Relaxed structures from a DFT study of the asymmetric 26.5° grain boundary (7 -12 4)/(-13 -6 2) (Σ19) in bcc Mo

They can include metastable forms and reference structures, such as a clean host or a free molecule. Learned potentials proposed many of the starting structures, and made any amorphous part.

A form of the boundary (Mo287), relaxed in r2SCAN:
287
Lattice="9.9636 0 -0.012 0.9964 14.4043 -0.0038 -0.941 -6.9652 31.5231" pbc="T T T"
Mo 1.993 13.474 0.054
Mo 3.983 11.605 0.164
Mo 5.974 9.745 0.266
Mo 7.968 7.888 0.38
Mo 9.96 6.031 0.493
Mo 1.99 4.176 0.607
Mo 3.989 2.315 0.714
Mo 5.979 0.453 0.812
Mo 8.971 12.99 0.924
Mo 0.995 11.127 1.028
Mo 2.989 9.26 1.153
Mo 4.973 7.408 1.255
Mo 6.973 5.548 1.373
Mo 8.962 3.694 1.47
Mo 1.004 1.829 1.589
Mo 2.991 -0.034 1.683
Mo 5.979 12.505 1.793
Mo 7.965 10.646 1.891
Mo 9.958 8.78 2.018
Mo 1.989 6.927 2.137
Mo 3.984 5.073 2.249
Mo 5.981 3.211 2.349
Mo 7.981 1.355 2.448
Mo 0.011 -0.523 2.558
Mo 2.992 12.017 2.669
Mo 4.971 10.153 2.791
Mo 6.955 8.295 2.894
Mo 8.957 6.44 3.009
Mo 0.996 4.589 3.118
Mo 2.99 2.732 3.212
Mo 4.995 0.869 3.31
Mo 7.977 13.413 3.408
Mo 9.975 11.538 3.532
Mo 1.978 9.68 3.655
Mo 3.963 7.807 3.794
Mo 5.952 5.969 3.881
Mo 7.968 4.105 3.994
Mo 9.961 2.26 4.077
Mo 2.016 0.371 4.183
Mo 4.972 12.929 4.281
Mo 6.971 11.064 4.37
Mo 8.929 9.214 4.48
Mo 0.971 7.337 4.639
Mo 4.975 3.619 4.849
Mo 2.975 5.482 4.766
Mo 8.99 -0.098 5.035
Mo 6.999 1.762 4.957
Mo 2.025 12.41 5.193
Mo 3.973 10.563 5.292
Mo 5.958 8.689 5.413
Mo 7.914 6.865 5.534
Mo 9.963 4.992 5.622
Mo 1.985 3.152 5.736
Mo 4.016 1.259 5.773
Mo 5.999 -0.554 5.889
Mo 9 11.969 5.97
Mo 0.976 10.089 6.172
Mo 2.928 8.255 6.307
Mo 6.956 4.536 6.46
Mo 4.906 6.386 6.493
Mo 1.033 0.805 6.564
Mo 8.963 2.707 6.689
Mo 5.999 11.528 6.768
Mo 3.018 -1.104 6.872
Mo 9.801 7.869 7.031
Mo 7.925 9.664 6.986
Mo 2.049 5.895 7.287
Mo 3.969 3.968 7.362
Mo 8.126 0.327 7.548
Mo 6.086 2.133 7.46
Mo 0.132 -1.619 7.69
Mo 5.16 9.231 7.902
Mo 2.958 10.826 7.92
Mo 9.247 5.624 8.08
Mo 3.119 1.705 8.229
Mo 6.726 7.018 8.237
Mo 4.959 -0.122 8.435
Mo 0.821 3.437 8.368
Mo 8.127 12.507 8.397
Mo 9.839 10.637 8.686
Mo 3.583 7.595 8.975
Mo 7.41 4.209 9.057
Mo 1.027 0.733 9.167
Mo 0.825 8.335 9.298
Mo 5.972 11.722 9.33
Mo 4.561 5.236 9.429
Mo 8.367 1.866 9.614
Mo 2.42 -1.439 9.656
Mo 7.495 9.448 9.732
Mo 5.398 2.664 9.947
Mo 1.553 5.953 9.943
Mo 9.3 -0.849 10.116
Mo 8.539 6.952 10.277
Mo 4.365 10.217 10.332
Mo 2.534 3.513 10.379
Mo 6.508 0.151 10.498
Mo 1.542 11.186 10.595
Mo 5.542 7.825 10.742
Mo 9.498 4.433 10.853
Mo 3.5 1.045 10.958
Mo 7.454 -2.388 11.096
Mo 2.525 8.681 11.243
Mo 6.512 5.374 11.288
Mo 0.487 1.993 11.413
Mo 4.474 -1.38 11.534
Mo 9.502 9.587 11.587
Mo 3.532 6.204 11.759
Mo 7.458 2.865 11.856
Mo 1.461 -0.513 11.954
Mo 6.477 10.493 12.074
Mo 0.526 7.107 12.169
Mo 4.493 3.746 12.256
Mo 8.445 0.373 12.384
Mo 3.474 11.426 12.518
Mo 7.511 8.032 12.58
Mo 1.519 4.627 12.722
Mo 5.483 1.28 12.805
Mo 9.465 -2.124 12.934
Mo 8.492 5.55 13.126
Mo 4.505 8.9 13.069
Mo 2.498 2.167 13.251
Mo 6.475 -1.21 13.368
Mo 1.502 9.813 13.475
Mo 5.508 6.437 13.581
Mo 9.472 3.066 13.693
Mo 3.484 -0.308 13.808
Mo 8.481 10.703 13.904
Mo 2.51 7.324 14.028
Mo 6.487 3.964 14.116
Mo 0.494 0.583 14.225
Mo 4.487 -2.794 14.34
Mo 9.481 8.23 14.446
Mo 3.502 4.847 14.565
Mo 7.472 1.481 14.664
Mo 1.489 -1.893 14.78
Mo 6.492 9.125 14.881
Mo 0.512 5.747 14.995
Mo 4.486 2.376 15.098
Mo 8.465 -1.001 15.206
Mo 3.497 10.025 15.331
Mo 7.495 6.648 15.433
Mo 5.479 -0.099 15.64
Mo 1.506 3.266 15.554
Mo 10.47 10.919 15.744
Mo 4.502 7.532 15.881
Mo 8.475 4.167 15.967
Mo 2.486 0.785 16.087
Mo 6.484 -2.592 16.19
Mo 1.516 8.435 16.315
Mo 5.495 5.057 16.423
Mo 9.469 1.687 16.525
Mo 3.489 -1.691 16.64
Mo 8.492 9.326 16.741
Mo 2.509 5.952 16.857
Mo 6.479 2.587 16.955
Mo 0.5 -0.797 17.074
Mo 5.494 10.228 17.181
Mo 9.487 6.85 17.296
Mo 3.494 3.47 17.405
Mo 7.471 0.109 17.493
Mo 1.5 -3.27 17.617
Mo 6.497 7.741 17.713
Mo 0.509 4.368 17.828
Mo 4.473 0.997 17.94
Mo 8.479 -2.379 18.046
Mo 3.506 8.643 18.153
Mo 7.483 5.267 18.27
Mo 1.489 1.883 18.395
Mo 5.476 -1.467 18.451
Mo 0.516 9.557 18.586
Mo 4.498 6.153 18.715
Mo 8.462 2.806 18.799
Mo 2.47 -0.599 18.941
Mo 6.507 -3.993 19.003
Mo 1.536 7.061 19.137
Mo 5.488 3.688 19.265
Mo 3.504 -3.06 19.446
Mo 9.454 0.327 19.352
Mo 8.52 7.947 19.566
Mo 2.523 4.569 19.665
Mo 6.449 1.229 19.762
Mo 0.479 -2.154 19.934
Mo 5.507 8.814 19.987
Mo 9.494 5.44 20.108
Mo 3.469 2.059 20.233
Mo 7.456 -1.248 20.278
Mo 2.527 9.821 20.425
Mo 6.481 6.388 20.563
Mo 0.483 3 20.668
Mo 4.439 -0.391 20.779
Mo 8.439 -3.753 20.925
Mo 3.473 7.282 21.022
Mo 7.447 3.92 21.142
Mo 5.616 -2.784 21.188
Mo 1.442 0.481 21.244
Mo 0.681 8.282 21.405
Mo 8.428 1.48 21.578
Mo 4.583 4.769 21.574
Mo 2.486 -2.015 21.789
Mo 1.614 5.567 21.906
Mo 7.561 8.873 21.865
Mo 5.42 2.198 22.092
Mo 4.009 -4.289 22.191
Mo 9.156 -0.902 22.222
Mo 8.954 6.7 22.354
Mo 6.398 -0.162 22.546
Mo 2.571 3.225 22.463
Mo 0.142 -3.204 22.835
Mo 1.854 -5.074 23.124
Mo 5.022 7.555 23.086
Mo 9.16 3.996 23.153
Mo 3.255 0.415 23.284
Mo 6.862 5.728 23.292
Mo 0.734 1.809 23.44
Mo 7.023 -3.392 23.6
Mo 4.821 -1.798 23.618
Mo 9.849 9.052 23.831
Mo 1.855 7.106 23.972
Mo 3.895 5.3 24.061
Mo 7.932 1.539 24.234
Mo 6.012 3.466 24.159
Mo 2.056 -2.231 24.534
Mo 0.18 -0.436 24.49
Mo 6.963 8.537 24.649
Mo 3.982 -4.095 24.752
Mo 1.018 4.727 24.831
Mo 5.075 1.048 25.027
Mo 8.948 6.628 24.956
Mo 3.025 2.897 25.061
Mo 7.053 -0.821 25.214
Mo 9.005 -2.655 25.349
Mo 0.981 -4.536 25.551
Mo 3.982 7.988 25.631
Mo 5.965 6.174 25.748
Mo 7.996 4.281 25.785
Mo 0.018 2.442 25.898
Mo 2.067 0.568 25.987
Mo 4.023 -1.255 26.107
Mo 6.008 -3.129 26.229
Mo 7.956 -4.977 26.327
Mo 0.991 7.531 26.486
Mo 2.982 5.671 26.564
Mo 5.006 3.815 26.672
Mo 7.006 1.951 26.755
Mo 9.01 0.096 26.881
Mo 1.052 -1.781 27.041
Mo 5.009 -5.496 27.239
Mo 3.01 -3.631 27.151
Mo 7.965 7.062 27.338
Mo 0.02 5.173 27.444
Mo 2.013 3.329 27.527
Mo 4.029 1.465 27.64
Mo 6.018 -0.373 27.727
Mo 8.003 -2.246 27.866
Mo 0.006 -4.105 27.989
Mo 2.004 -5.98 28.113
Mo 4.986 6.565 28.21
Mo 6.991 4.701 28.308
Mo 8.985 2.844 28.402
Mo 1.024 0.993 28.512
Mo 3.026 -0.862 28.626
Mo 5.01 -2.719 28.73
Mo 6.989 -4.584 28.852
Mo 9.97 7.956 28.963
Mo 2 6.079 29.073
Mo 4 4.222 29.171
Mo 5.997 2.361 29.272
Mo 7.992 0.507 29.384
Mo 0.023 -1.347 29.503
Mo 2.016 -3.213 29.63
Mo 4.002 -5.072 29.728
Mo 6.99 7.468 29.837
Mo 8.977 5.605 29.932
Mo 3.008 1.886 30.148
Mo 1.018 3.739 30.05
Mo 5.008 0.025 30.266
Mo 6.992 -1.826 30.367
Mo 8.986 -3.694 30.493
Mo 1.01 -5.557 30.596
Mo 4.002 6.98 30.708
Mo 5.992 5.119 30.806
Mo 7.991 3.258 30.913
Mo 0.021 1.402 31.028
Mo 2.013 -0.454 31.14
Mo 4.007 -2.312 31.255
Mo 5.998 -4.172 31.357
Mo 7.988 -6.041 31.467
